Relaxed point defects in Al2Si4O11 (P-1)

Each is one defect in a periodic cell, named by the atoms that it adds and removes. Nearby atoms may have rearranged, and its site needn't be the most stable one. Unless it was free, the lattice is the bulk crystal's, which may come from another functional.

One interstitial B atom (Al8BO44Si16, charge +2, atomic moments summing to 0.5 μB), loosely relaxed in r2SCAN+rVV10:
69
Lattice="10.3635 0.0062 0.0356 0.7719 4.7227 -9.2026 4.9682 9.111 0.0034" pbc="T T T"
Al 7.41 5.531 -9.115
O 3.364 9.082 -9.149
Al 9.529 12.948 -9.126
Al 12.03 8.543 -9.004
Al 4.655 10.309 -9.041
O 6.018 4.628 -8.892
O 12.045 7.041 -8.067
O 5.967 9.592 -8.092
O 3.495 5.016 -8.015
O 8.805 5.123 -8.008
O 6.905 7.035 -8
O 11.115 9.705 -8.003
O 9.186 11.52 -8.036
O 14.423 11.67 -8.006
Si 3.808 5.303 -6.436
Si 9.007 5.354 -6.39
Si 6.512 6.901 -6.417
Si 11.714 6.939 -6.425
Si 6.206 9.845 -6.447
Si 11.387 9.926 -6.371
Si 8.891 11.459 -6.424
Si 14.091 11.53 -6.381
O 5.054 6.278 -6.188
O 10.251 6.348 -6.158
O 7.403 10.885 -6.176
O 12.6 10.966 -6.182
O 11.799 8.451 -5.851
O 4.823 10.465 -5.877
O 4.09 3.836 -5.811
O 9.3 3.886 -5.752
O 2.477 5.986 -5.815
O 7.657 5.971 -5.759
O 6.532 8.405 -5.809
O 10.007 10.483 -5.76
O 3.467 2.855 -3.38
O 8.538 7.88 -3.357
O 12.043 9.962 -3.356
O 6.078 3.348 -3.324
O 11.214 3.298 -3.268
O 4.357 5.385 -3.294
O 9.568 5.403 -3.301
O 13.73 7.869 -3.297
O 6.756 9.917 -3.301
O 11.134 7.494 -2.975
Si 2.043 2.322 -2.881
O 8.64 2.91 -2.917
Si 4.627 3.858 -2.909
O 5.978 7.422 -2.924
Si 7.165 2.322 -2.688
Si 9.843 3.939 -2.685
Si 4.485 6.892 -2.701
Si 9.66 6.91 -2.705
Si 7.181 8.463 -2.701
Si 12.357 8.505 -2.709
O 2.203 2.387 -1.161
O 4.503 3.761 -1.174
O 6.726 2.18 -1.116
O 10.107 4.165 -1.071
O 4.144 6.772 -1.093
O 9.335 6.814 -1.098
O 7.503 8.786 -1.123
O 12.576 8.751 -1.098
B 3.3 3.176 -0.453
O 10.385 0.171 -0.275
O 7.5 4.628 -0.315
Al 1.539 0.845 -0.019
Al 6.182 3.615 -0.011
Al 8.963 5.426 -0.009
Al 13.946 8.385 0.013

One interstitial B atom (Al18BO99Si36, charge +1), loosely relaxed in r2SCAN+rVV10:
154
Lattice="1.9258 -9.2751 9.2187 3.6831 -8.9375 -9.172 13.0612 -4.5462 0.0517" pbc="T T T"
O 14.337 -13.151 -7.97
O 7.239 -11.202 -8.003
O 12.47 -11.176 -7.986
Si 9.387 -12.907 -6.393
Si 14.563 -12.926 -6.36
Si 6.891 -11.339 -6.411
Si 12.099 -11.305 -6.399
Si 6.711 -8.384 -6.384
O 5.433 -11.964 -6.167
O 10.626 -11.905 -6.153
O 15.812 -11.946 -6.078
O 8.037 -12.278 -5.756
O 6.91 -9.863 -5.757
O 12.188 -9.82 -5.753
O 5.373 -7.703 -5.768
O 14.859 -14.39 -5.735
O 13.213 -12.281 -5.746
O 6.453 -14.864 -3.352
O 4.797 -12.745 -3.376
O 3.743 -10.303 -3.382
O 8.924 -10.293 -3.373
O 7.266 -8.191 -3.355
O 6.234 -5.743 -3.37
O 12.681 -17.315 -3.315
O 11.631 -14.857 -3.298
O 9.976 -12.762 -3.331
O 15.157 -12.758 -3.316
O 14.109 -10.317 -3.331
O 12.475 -8.209 -3.337
O 6.346 -10.662 -2.951
O 3.646 -6.111 -2.965
O 9.032 -15.216 -2.892
O 14.222 -15.221 -2.889
O 11.516 -10.662 -2.905
O 8.834 -6.105 -2.946
Si 5.101 -14.203 -2.754
Si 7.561 -15.835 -2.691
Si 12.757 -15.836 -2.662
Si 10.28 -14.219 -2.698
Si 15.462 -14.213 -2.681
Si 4.869 -11.258 -2.731
Si 10.041 -11.259 -2.727
Si 15.238 -11.272 -2.673
Si 12.772 -9.667 -2.695
Si 7.577 -9.648 -2.736
Si 7.359 -6.703 -2.714
Si 12.534 -6.728 -2.678
Si 4.888 -5.111 -2.728
O 5.426 -13.911 -1.157
O 13.267 -18.516 -1.08
O 12.362 -15.973 -1.078
O 7.221 -15.914 -1.07
O 10.498 -13.965 -1.069
O 15.741 -13.961 -1.087
O 4.519 -11.384 -1.137
O 9.62 -11.416 -1.139
O 14.878 -11.4 -1.084
O 7.852 -9.398 -1.135
O 13.038 -9.421 -1.098
O 12.132 -6.88 -1.101
O 7.003 -6.829 -1.122
O 5.16 -4.857 -1.134
O 10.341 -4.854 -1.116
O 13.285 -13.659 0.016
Al 4.364 -12.756 0.022
Al 3.967 -9.936 0.023
Al 9.107 -9.931 0.044
O 5.415 -9.1 0.032
Al 6.836 -8.219 0.025
Al 6.452 -5.383 0.034
Al 11.62 -5.412 0.045
O 2.708 -4.569 0.014
Al 4.137 -3.697 0.022
Al 9.339 -3.688 0.046
Al 9.381 -19.071 0.09
Al 14.566 -19.053 0.083
O 16.041 -18.241 0.077
Al 7.067 -17.405 0.052
Al 12.256 -17.371 0.094
Al 6.504 -14.606 0.055
Al 11.867 -14.54 0.066
Al 14.724 -12.796 0.062
Al 9.686 -12.711 0.059
Al 14.324 -9.96 0.07
O 10.611 -9.195 0.098
Al 12.015 -8.268 0.062
O 7.905 -4.552 0.067
O 10.845 -18.266 0.177
O 8.258 -13.935 0.454
O 8.355 -17.881 1.229
O 13.587 -17.86 1.228
O 6.394 -15.968 1.195
O 11.678 -15.909 1.231
O 5.714 -13.322 1.158
O 10.904 -13.286 1.219
O 8.93 -11.402 1.157
O 14.151 -11.368 1.222
O 3.834 -11.345 1.174
O 2.953 -8.786 1.181
O 8.127 -8.781 1.188
O 13.308 -8.798 1.222
O 6.287 -6.79 1.18
O 11.45 -6.817 1.197
O 5.438 -4.218 1.183
B 8.702 -14.687 1.439
Si 13.839 -17.628 2.833
Si 6.133 -16.066 2.823
Si 11.337 -16.065 2.829
Si 5.926 -13.091 2.792
Si 3.472 -11.465 2.767
Si 8.63 -11.477 2.786
Si 13.819 -11.491 2.817
Si 13.565 -8.555 2.819
Si 3.23 -8.528 2.776
Si 8.388 -8.52 2.788
Si 5.929 -6.912 2.769
Si 11.102 -6.934 2.791
Si 11.12 -13.097 2.85
O 7.169 -12.099 3.016
O 4.46 -7.519 3.013
O 9.625 -7.527 3.027
O 9.967 -16.825 3.147
O 15.082 -16.637 3.063
O 12.361 -12.114 3.088
O 6.201 -14.556 3.405
O 4.588 -12.447 3.404
O 9.765 -12.424 3.425
O 3.556 -9.985 3.413
O 8.707 -9.99 3.399
O 7.042 -7.891 3.424
O 12.217 -7.907 3.444
O 6.012 -5.43 3.421
O 12.525 -16.952 3.472
O 11.363 -14.568 3.459
O 14.947 -12.446 3.472
O 13.872 -10.01 3.467
O 5.461 -10.482 5.843
O 13.355 -15.024 5.875
O 6.511 -12.926 5.85
O 11.708 -12.924 5.866
O 10.65 -10.48 5.859
O 3.79 -8.385 5.87
O 2.881 -10.853 6.303
O 8.058 -10.827 6.265
O 13.246 -10.82 6.299
Si 12.006 -14.386 6.505
Si 6.588 -11.443 6.502
Si 11.773 -11.442 6.517
Si 4.121 -9.851 6.493
Si 9.306 -9.837 6.498
O 6.228 -11.566 8.091
O 11.419 -11.568 8.106
O 4.434 -9.554 8.078
O 1.954 -9.328 9.155

One interstitial S atom (Al8O44SSi16, charge -2), loosely relaxed in r2SCAN+rVV10:
69
Lattice="10.3635 0.0062 0.0356 0.7719 4.7227 -9.2026 4.9682 9.111 0.0034" pbc="T T T"
Al 2.173 5.577 -9.191
Al 7.412 5.557 -9.167
Al 7.011 8.471 -9.182
Al 9.496 12.935 -9.16
O 5.963 4.703 -9.099
O 6.866 7.047 -8.051
O 11.767 6.964 -8.114
O 6.178 9.811 -8.139
O 3.476 5.019 -8.046
O 8.74 5.065 -8.039
O 11.303 9.71 -8.033
O 9.3 11.534 -8.037
O 14.347 11.532 -8.043
S 3.761 8.443 -7.624
Si 3.784 5.297 -6.463
Si 6.48 6.908 -6.471
Si 11.648 6.905 -6.496
Si 6.275 9.879 -6.517
Si 8.973 5.286 -6.433
Si 11.497 9.846 -6.417
Si 8.983 11.436 -6.437
Si 14.133 11.417 -6.429
O 5.138 6.095 -6.157
O 10.252 6.186 -6.11
O 7.576 10.755 -6.121
O 12.691 10.843 -5.996
O 2.465 6.002 -5.854
O 6.493 8.401 -5.856
O 4.009 3.819 -5.822
O 9.195 3.815 -5.817
O 7.67 6.013 -5.813
O 11.574 8.36 -5.786
O 10.153 10.531 -5.801
O 5.029 10.641 -5.815
O 11.227 3.236 -3.307
O 6.062 3.3 -3.341
O 9.597 5.345 -3.283
O 4.425 5.378 -3.346
O 8.515 7.788 -3.344
O 13.708 7.817 -3.301
O 6.895 9.927 -3.323
O 12.062 9.931 -3.329
O 3.497 2.879 -3.088
O 8.655 2.901 -2.963
O 5.932 7.478 -2.996
O 11.102 7.498 -3
Si 2.037 2.318 -2.708
Si 7.182 2.317 -2.706
Si 4.679 3.908 -2.722
Si 9.669 6.849 -2.694
Si 4.477 6.851 -2.669
Si 7.175 8.456 -2.713
Si 12.351 8.461 -2.703
Si 9.902 3.882 -2.636
O 1.805 2.211 -1.101
O 6.821 2.199 -1.124
O 4.879 4.073 -1.114
O 4.208 6.739 -1.083
O 9.361 6.768 -1.096
O 7.44 8.689 -1.123
O 12.574 8.697 -1.103
O 10.119 4.063 -1.046
O 12.616 4.945 -0.913
O 7.722 4.525 -0.113
O 4.961 9.065 -0.15
Al 11.681 3.797 0.034
Al 3.707 5.232 -0.008
Al 9.189 5.333 0.012
Al 13.911 8.168 0.014

One interstitial S atom (Al8O44SSi16), relaxed in r2SCAN+rVV10:
69
Lattice="10.3635 0.0062 0.0356 0.7719 4.7227 -9.2026 4.9682 9.111 0.0034" pbc="T T T"
Al 4.843 10.157 -9.154
Al 9.485 12.988 -9.152
Al 7.384 5.579 -9.15
Al 12.143 8.339 -9.116
O 5.945 4.736 -8.941
O 11.673 6.898 -8.078
O 6.302 9.846 -8.083
O 3.4 4.993 -8.038
O 8.721 5.043 -8.023
O 6.932 7.089 -8.032
O 11.251 9.618 -8.017
O 9.32 11.55 -8.032
O 14.51 11.553 -8.015
S 3.874 8.26 -7.889
Si 3.741 5.326 -6.473
Si 6.459 6.936 -6.478
Si 8.88 5.26 -6.4
Si 11.542 6.852 -6.441
Si 11.5 9.821 -6.403
Si 6.389 9.926 -6.44
Si 14.2 11.425 -6.407
Si 9.061 11.5 -6.415
O 4.951 6.384 -6.261
O 10.103 6.244 -6.059
O 12.787 10.732 -6.124
O 7.636 10.862 -6.048
O 2.369 5.93 -5.858
O 9.178 3.801 -5.775
O 4.157 3.897 -5.825
O 7.504 5.886 -5.816
O 11.62 8.334 -5.793
O 6.578 8.424 -5.845
O 5.064 10.597 -5.804
O 10.215 10.575 -5.777
O 6.058 3.346 -3.351
O 4.402 5.435 -3.381
O 8.487 7.871 -3.385
O 13.681 7.895 -3.354
O 6.873 9.999 -3.351
O 12.056 9.996 -3.363
O 11.231 3.342 -3.347
O 9.524 5.427 -3.333
O 11.09 7.53 -3.024
O 8.662 2.947 -2.892
O 3.46 2.989 -2.922
O 5.908 7.54 -2.947
Si 1.985 2.373 -2.714
Si 7.173 2.363 -2.703
Si 4.711 3.987 -2.721
Si 9.885 3.979 -2.702
Si 4.438 6.924 -2.734
Si 9.628 6.928 -2.733
Si 7.158 8.53 -2.732
Si 12.322 8.525 -2.738
O 4.01 6.754 -1.167
O 1.614 2.244 -1.117
O 6.77 2.214 -1.13
O 4.987 4.253 -1.117
O 10.239 4.29 -1.134
O 9.347 6.865 -1.119
O 12.508 8.737 -1.12
O 7.461 8.787 -1.147
O 7.811 4.508 -0.184
O 4.937 9.018 -0.247
O 2.517 4.564 -0.084
Al 1.37 0.8 -0.026
Al 6.335 3.738 0.001
Al 9.188 5.444 0.006
Al 13.841 8.231 0.009

One interstitial S atom (Al8O44SSi16, charge +2), loosely relaxed in r2SCAN+rVV10:
69
Lattice="10.3635 0.0062 0.0356 0.7719 4.7227 -9.2026 4.9682 9.111 0.0034" pbc="T T T"
Al 9.401 12.945 -9.179
Al 2.054 5.347 -9.115
O 3.619 8.862 -9.068
Al 10.07 10.186 -9.085
O 8.676 9.256 -9.047
Al 12.251 8.461 -8.926
O 8.416 5.039 -8.091
O 6.691 7.143 -8.1
O 6.137 9.784 -8.084
O 14.357 11.534 -8.077
O 11.984 6.947 -8.044
O 9.545 11.62 -7.952
O 3.302 4.796 -7.943
O 11.444 9.731 -7.94
Si 8.794 5.351 -6.513
Si 6.338 6.972 -6.485
Si 6.354 9.947 -6.459
Si 3.674 5.239 -6.389
Si 11.569 6.845 -6.427
Si 9.111 11.473 -6.37
Si 14.189 11.516 -6.425
O 4.86 6.338 -6.306
O 10.046 6.355 -6.319
Si 11.567 9.855 -6.283
O 7.663 10.823 -6.164
O 12.837 10.774 -5.989
O 9.192 3.919 -5.88
O 7.46 5.99 -5.861
O 2.281 5.828 -5.796
O 11.757 8.326 -5.804
O 6.445 8.451 -5.846
O 5.077 10.713 -5.847
O 4.158 3.845 -5.716
O 10.217 10.505 -5.706
O 4.301 5.507 -3.466
O 6.269 3.582 -3.4
O 13.457 7.93 -3.416
O 11.985 10.131 -3.379
O 8.258 7.536 -3.3
O 7.107 9.911 -3.297
O 9.753 5.344 -3.243
O 10.86 7.722 -3.154
O 11.431 3.222 -3.137
O 3.722 2.979 -2.963
O 5.657 7.697 -3.032
Si 2.302 2.289 -2.751
O 8.814 2.907 -2.835
Si 4.865 4.136 -2.813
Si 4.239 6.995 -2.816
Si 12.135 8.625 -2.808
Si 7.26 2.482 -2.725
Si 9.591 6.86 -2.708
Si 7.046 8.396 -2.696
Si 10.058 3.898 -2.598
O 5.158 4.535 -1.229
O 3.824 6.827 -1.228
O 12.267 8.774 -1.167
O 6.808 2.374 -1.147
O 9.429 6.849 -1.063
O 7.208 8.532 -1.063
O 2.172 2.066 -1.014
O 10.364 4.201 -1.005
O 4.738 0.46 -0.249
O 10.084 0.079 -0.108
Al 6.417 0.961 -0.086
S 3.607 2.446 -0.066
Al 6.381 3.846 -0.01
Al 4.055 5.509 -0.027
Al 13.623 8.275 -0.039

One interstitial S atom (Al8O44SSi16, charge -1, atomic moments summing to 0.7 μB), loosely relaxed in r2SCAN+rVV10:
69
Lattice="10.3635 0.0062 0.0356 0.7719 4.7227 -9.2026 4.9682 9.111 0.0034" pbc="T T T"
Al 7.049 8.465 -9.182
Al 4.663 10.068 -9.173
Al 7.403 5.567 -9.147
Al 12.292 8.451 -9.141
Al 9.491 12.969 -9.149
O 5.971 4.699 -8.988
O 11.725 6.957 -8.092
O 6.231 9.834 -8.105
O 3.451 5.033 -8.041
O 8.746 5.074 -8.023
O 6.882 7.067 -8.035
O 11.265 9.68 -8.022
O 9.289 11.548 -8.033
O 14.44 11.563 -8.02
S 3.786 8.416 -7.767
Si 3.764 5.321 -6.461
Si 6.47 6.923 -6.462
Si 11.596 6.904 -6.468
Si 6.325 9.911 -6.475
Si 8.94 5.294 -6.409
Si 11.493 9.861 -6.411
Si 14.165 11.445 -6.414
Si 9.008 11.473 -6.423
O 5.047 6.241 -6.171
O 10.173 6.26 -6.073
O 7.589 10.824 -6.074
O 12.721 10.838 -6.06
O 2.417 5.987 -5.862
O 6.526 8.421 -5.851
O 9.223 3.831 -5.789
O 4.07 3.862 -5.82
O 7.595 5.958 -5.804
O 11.635 8.376 -5.791
O 5.021 10.601 -5.809
O 10.166 10.552 -5.786
O 8.518 7.86 -3.363
O 6.054 3.323 -3.342
O 11.224 3.313 -3.323
O 4.411 5.418 -3.348
O 9.544 5.396 -3.306
O 13.708 7.866 -3.314
O 6.874 9.979 -3.338
O 12.052 9.96 -3.337
O 3.475 2.942 -3.009
O 5.941 7.516 -2.979
O 11.11 7.501 -2.996
O 8.649 2.922 -2.935
Si 7.169 2.339 -2.699
Si 2.004 2.362 -2.711
Si 9.876 3.937 -2.669
Si 4.693 3.954 -2.714
Si 4.479 6.901 -2.694
Si 9.648 6.897 -2.71
Si 7.176 8.513 -2.723
Si 12.344 8.494 -2.71
O 1.7 2.245 -1.111
O 6.79 2.205 -1.12
O 4.935 4.169 -1.11
O 10.143 4.175 -1.087
O 4.156 6.776 -1.112
O 9.343 6.823 -1.106
O 12.55 8.722 -1.101
O 7.46 8.761 -1.134
O 12.694 4.869 -0.614
O 4.958 9.071 -0.188
O 7.752 4.517 -0.127
Al 1.394 0.853 -0.004
Al 9.173 5.395 0.013
Al 13.894 8.215 0.018

One interstitial S atom (Al8O44SSi16, charge +1, atomic moments summing to 0.7 μB), loosely relaxed in r2SCAN+rVV10:
69
Lattice="10.3635 0.0062 0.0356 0.7719 4.7227 -9.2026 4.9682 9.111 0.0034" pbc="T T T"
Al 12.045 8.376 -9.166
Al 6.955 8.506 -9.173
Al 4.589 10.078 -9.194
Al 9.848 10.21 -9.163
Al 9.611 13.049 -9.172
O 6.048 13.335 -9.095
S 6.955 11.799 -9.042
O 8.887 5.105 -8.057
O 3.604 5.077 -8.032
O 11.91 6.887 -8.047
O 7.004 7.091 -8.008
O 5.804 9.41 -7.954
O 11.049 9.483 -7.987
O 14.433 11.537 -8.021
O 9.596 11.654 -7.944
Si 3.842 5.287 -6.416
Si 9.007 5.275 -6.408
Si 6.553 6.911 -6.436
Si 11.687 6.854 -6.404
Si 6.235 9.805 -6.416
Si 11.399 9.801 -6.405
O 7.516 10.81 -6.362
Si 9.015 11.444 -6.424
Si 14.117 11.413 -6.412
O 5.088 6.282 -6.225
O 12.646 10.802 -6.214
O 10.241 6.246 -6.083
O 4.055 3.815 -5.766
O 9.237 3.797 -5.809
O 2.49 5.933 -5.815
O 7.646 5.897 -5.816
O 11.778 8.348 -5.8
O 4.919 10.504 -5.778
O 6.599 8.375 -5.73
O 10.067 10.429 -5.722
O 5.952 3.389 -3.374
O 4.382 5.507 -3.411
O 8.48 7.916 -3.395
O 13.684 7.991 -3.425
O 6.832 10.059 -3.444
O 11.996 10.089 -3.356
O 11.163 3.422 -3.343
O 9.58 5.527 -3.346
O 8.568 3.077 -3.069
O 3.363 3.048 -2.914
O 11.107 7.643 -2.894
Si 4.384 6.986 -2.755
O 5.87 7.651 -2.777
Si 7.175 8.626 -2.76
Si 1.896 2.416 -2.75
Si 7.118 2.472 -2.745
Si 4.618 4.042 -2.744
Si 9.803 4.049 -2.74
Si 9.638 7.011 -2.71
Si 12.36 8.639 -2.745
O 1.419 2.215 -1.181
O 3.814 6.787 -1.222
O 7.594 9.015 -1.209
O 12.745 8.967 -1.167
O 6.88 2.419 -1.114
O 9.942 4.22 -1.103
O 4.884 4.286 -1.142
O 9.286 6.879 -1.115
O 5.327 0.074 0.008
Al 1.561 0.862 0.004
Al 6.75 0.97 0.014
O 12.734 4.486 0.029
O 7.414 5.001 0.017
Al 13.844 8.184 0.031

One interstitial Na atom (Al8NaO44Si16, charge -1), loosely relaxed in r2SCAN+rVV10:
69
Lattice="10.3635 0.0062 0.0356 0.7719 4.7227 -9.2026 4.9682 9.111 0.0034" pbc="T T T"
Al 12.556 8.636 -9.165
Al 4.31 9.885 -9.19
O 5.933 4.721 -9.104
O 11.858 7.048 -8.156
O 6.032 9.735 -8.172
O 3.441 5.054 -8.105
O 8.701 5.082 -8.068
O 6.828 7.065 -8.096
O 11.25 9.749 -8.061
O 9.266 11.565 -8.084
O 14.33 11.577 -8.055
O 3.534 8.777 -7.95
Si 11.593 6.947 -6.571
Si 6.234 9.911 -6.581
Si 3.727 5.316 -6.531
Si 8.924 5.328 -6.474
Si 6.443 6.929 -6.53
Si 11.434 9.91 -6.464
Si 8.939 11.474 -6.494
Si 14.092 11.491 -6.461
O 4.965 6.326 -6.247
O 10.15 6.335 -6.194
O 7.482 10.856 -6.207
O 12.657 10.879 -6.043
O 4.036 3.868 -5.881
O 2.41 6.04 -5.91
O 7.562 5.972 -5.855
O 6.418 8.429 -5.9
O 11.708 8.417 -5.86
O 4.896 10.532 -5.874
O 9.231 3.872 -5.833
O 10.069 10.523 -5.829
Na 3.766 8.396 -5.68
O 6.059 3.303 -3.387
O 11.222 3.28 -3.367
O 4.412 5.377 -3.388
O 9.576 5.383 -3.352
O 8.468 7.818 -3.411
O 13.682 7.816 -3.364
O 6.827 9.947 -3.385
O 12.103 9.952 -3.379
O 3.487 2.867 -3.194
O 11.06 7.548 -3.056
O 8.661 2.934 -2.985
O 5.882 7.499 -3.03
Si 2.021 2.341 -2.771
Si 4.663 3.891 -2.775
Si 9.624 6.884 -2.752
Si 7.132 8.483 -2.763
Si 7.19 2.34 -2.739
Si 9.905 3.93 -2.68
Si 4.448 6.835 -2.681
Si 12.324 8.48 -2.73
O 6.816 2.209 -1.162
O 1.824 2.255 -1.159
O 4.819 4.031 -1.161
O 9.309 6.802 -1.155
O 7.405 8.725 -1.178
O 10.157 4.15 -1.095
O 4.125 6.725 -1.111
O 12.554 8.709 -1.138
Al 1.381 0.901 -0.063
O 7.68 4.551 -0.112
O 15.296 9.111 -0.117
Al 6.615 0.842 -0.01
Al 6.198 3.757 -0.043
Al 9.161 5.354 -0.046
Al 8.693 8.236 -0.018
Al 13.897 8.178 -0.02

One interstitial Na atom (Al18NaO99Si36, charge +1), loosely relaxed in r2SCAN+rVV10:
154
Lattice="1.9258 -9.2751 9.2187 3.6831 -8.9375 -9.172 13.0612 -4.5462 0.0517" pbc="T T T"
O 14.275 -13.168 -7.965
O 7.25 -11.176 -8
O 12.416 -11.191 -7.987
Si 9.362 -12.909 -6.367
Si 14.526 -12.921 -6.365
Si 6.897 -11.295 -6.411
Si 12.065 -11.305 -6.393
Si 6.672 -8.357 -6.44
O 5.415 -11.869 -6.171
O 10.597 -11.905 -6.126
O 15.769 -11.912 -6.118
O 8.006 -12.269 -5.751
O 7 -9.794 -5.784
O 12.146 -9.816 -5.755
O 5.352 -7.655 -5.794
O 14.854 -14.373 -5.73
O 13.186 -12.271 -5.737
O 6.459 -14.872 -3.357
O 3.747 -10.309 -3.374
O 12.694 -17.32 -3.324
O 11.645 -14.858 -3.324
O 4.797 -12.765 -3.349
O 9.967 -12.778 -3.335
O 15.139 -12.763 -3.312
O 8.923 -10.319 -3.336
O 14.09 -10.316 -3.328
O 7.29 -8.207 -3.339
O 12.433 -8.222 -3.326
O 6.225 -5.775 -3.33
O 9.052 -15.255 -2.971
O 6.334 -10.664 -2.95
O 3.629 -6.123 -2.992
O 14.236 -15.235 -2.885
O 11.507 -10.684 -2.887
O 8.797 -6.089 -2.942
Si 7.578 -15.847 -2.71
Si 12.761 -15.834 -2.676
Si 5.121 -14.223 -2.716
Si 10.278 -14.242 -2.713
Si 15.465 -14.218 -2.675
Si 4.863 -11.275 -2.713
Si 10.036 -11.296 -2.68
Si 15.216 -11.275 -2.675
Si 7.578 -9.677 -2.706
Si 12.747 -9.677 -2.682
Si 12.516 -6.735 -2.683
Si 4.857 -5.139 -2.682
Si 7.361 -6.744 -2.65
O 13.221 -18.547 -1.077
O 12.368 -15.981 -1.095
O 7.251 -15.937 -1.105
O 10.484 -14.009 -1.098
O 5.43 -13.944 -1.126
O 15.764 -13.945 -1.088
O 4.512 -11.393 -1.119
O 9.628 -11.447 -1.1
O 14.905 -11.374 -1.076
O 7.825 -9.421 -1.105
O 13.036 -9.414 -1.091
O 6.971 -6.871 -1.084
O 12.151 -6.859 -1.096
O 5.113 -4.907 -1.096
O 10.327 -4.87 -1.108
O 13.27 -13.622 -0.111
O 7.854 -4.525 -0.073
O 15.988 -18.23 0.046
Al 7.035 -17.365 0.011
Al 11.846 -14.495 0.01
Al 4.347 -12.801 0.013
Al 14.717 -12.789 0.047
Al 3.951 -9.961 0.048
Al 9.127 -9.956 0.04
O 10.578 -9.126 0.022
Al 11.613 -5.411 0.05
Al 4.133 -3.686 0.049
Al 9.306 -3.693 0.032
Al 9.36 -19.061 0.071
Al 14.534 -19.067 0.08
Al 12.239 -17.361 0.071
Al 6.679 -14.517 0.064
Al 9.526 -12.828 0.075
Al 14.319 -9.945 0.077
O 5.402 -9.132 0.147
Al 6.826 -8.259 0.079
Al 12.01 -8.254 0.057
Al 6.43 -5.394 0.062
O 2.695 -4.54 0.067
O 10.799 -18.21 0.219
O 8.171 -13.79 0.392
O 8.307 -17.883 1.199
O 13.549 -17.861 1.227
O 6.413 -15.939 1.164
O 11.704 -15.857 1.203
O 5.639 -13.318 1.182
O 10.905 -13.263 1.184
O 3.766 -11.375 1.179
O 14.136 -11.362 1.215
O 8.959 -11.346 1.193
O 2.909 -8.803 1.19
O 8.138 -8.781 1.214
O 13.299 -8.776 1.228
O 6.299 -6.787 1.212
O 11.451 -6.804 1.208
O 5.44 -4.214 1.2
Si 13.78 -17.63 2.831
Si 6.086 -16.052 2.752
Si 11.318 -16.016 2.77
Si 5.891 -13.073 2.771
Si 11.137 -13.038 2.78
Si 3.422 -11.484 2.772
Si 8.61 -11.454 2.772
Si 13.83 -11.452 2.818
Si 3.21 -8.539 2.779
Si 8.391 -8.52 2.811
Si 13.574 -8.508 2.819
Si 5.918 -6.922 2.795
Si 11.101 -6.925 2.8
O 9.798 -16.553 3.007
O 4.451 -7.541 3.004
O 9.63 -7.526 3.046
O 15.012 -16.625 3.091
O 7.175 -12.134 3.059
O 12.354 -12.056 3.098
O 12.411 -16.991 3.441
O 6.259 -14.548 3.381
O 11.305 -14.524 3.431
O 4.554 -12.453 3.423
O 9.729 -12.47 3.403
O 3.519 -10 3.415
O 8.693 -9.99 3.442
O 7.043 -7.888 3.449
O 5.976 -5.434 3.437
O 14.937 -12.428 3.474
O 13.912 -9.965 3.45
O 12.221 -7.89 3.458
Na 8.634 -14.516 3.743
O 5.444 -10.528 5.841
O 3.798 -8.403 5.841
O 13.319 -15.048 5.872
O 6.55 -12.954 5.871
O 11.69 -12.928 5.877
O 10.654 -10.483 5.865
O 8.054 -10.833 6.231
O 2.855 -10.86 6.254
O 13.256 -10.838 6.302
Si 11.99 -14.387 6.518
Si 6.594 -11.454 6.5
Si 11.781 -11.441 6.526
Si 4.104 -9.868 6.47
Si 9.303 -9.843 6.487
O 6.261 -11.57 8.1
O 11.417 -11.57 8.111
O 4.4 -9.595 8.061
O 14.979 -13.833 9.22

One interstitial Ag atom (AgAl8O44Si16, charge +1), loosely relaxed in r2SCAN+rVV10:
69
Lattice="10.3635 0.0062 0.0356 0.7719 4.7227 -9.2026 4.9682 9.111 0.0034" pbc="T T T"
Al 2.053 5.501 -9.197
Ag 4.596 7.006 -9.159
Al 7.14 8.513 -9.169
O 8.577 9.362 -9.18
Al 4.726 10.103 -9.154
Al 10.012 10.227 -9.172
Al 14.514 12.903 -9.156
Al 12.187 8.397 -9.129
O 3.456 8.94 -9.045
O 3.367 4.967 -8.006
O 8.559 4.962 -7.992
O 11.915 6.981 -8.025
O 6.95 7.094 -7.995
O 6.075 9.648 -8.029
O 11.319 9.676 -8.016
O 14.388 11.488 -8.006
O 9.447 11.649 -8.006
Si 3.72 5.287 -6.422
Si 8.888 5.266 -6.405
Si 6.476 6.918 -6.426
Si 11.595 6.877 -6.417
Si 11.474 9.848 -6.383
Si 6.306 9.869 -6.415
Si 14.151 11.433 -6.379
Si 9.019 11.481 -6.428
O 4.971 6.317 -6.327
O 10.115 6.288 -6.198
O 7.554 10.86 -6.204
O 12.71 10.815 -6.048
O 9.259 3.821 -5.782
O 4.095 3.851 -5.766
O 2.378 5.932 -5.791
O 7.539 5.897 -5.758
O 6.542 8.396 -5.77
O 11.707 8.364 -5.794
O 4.963 10.515 -5.794
O 10.116 10.488 -5.786
O 6.043 3.353 -3.366
O 11.24 3.397 -3.37
O 4.336 5.437 -3.394
O 8.424 7.889 -3.362
O 6.839 10.006 -3.381
O 9.523 5.478 -3.34
O 13.637 7.914 -3.332
O 12.058 10.044 -3.327
O 11.04 7.599 -3.074
O 8.668 3.014 -2.907
O 5.836 7.54 -2.932
O 3.446 2.975 -2.841
Si 1.942 2.375 -2.734
Si 7.19 2.418 -2.702
Si 4.701 4 -2.737
Si 9.899 4.034 -2.714
Si 4.37 6.916 -2.722
Si 9.6 6.978 -2.742
Si 7.082 8.534 -2.736
Si 12.281 8.558 -2.737
O 1.479 2.205 -1.16
O 6.855 2.306 -1.099
O 5.043 4.315 -1.149
O 10.244 4.347 -1.133
O 3.928 6.739 -1.15
O 9.367 6.927 -1.113
O 12.427 8.729 -1.102
O 7.33 8.766 -1.127
O 4.969 0.344 -0.069
Al 6.601 0.898 0.011
Al 8.662 8.294 0.007
O 15.181 9.038 0.014
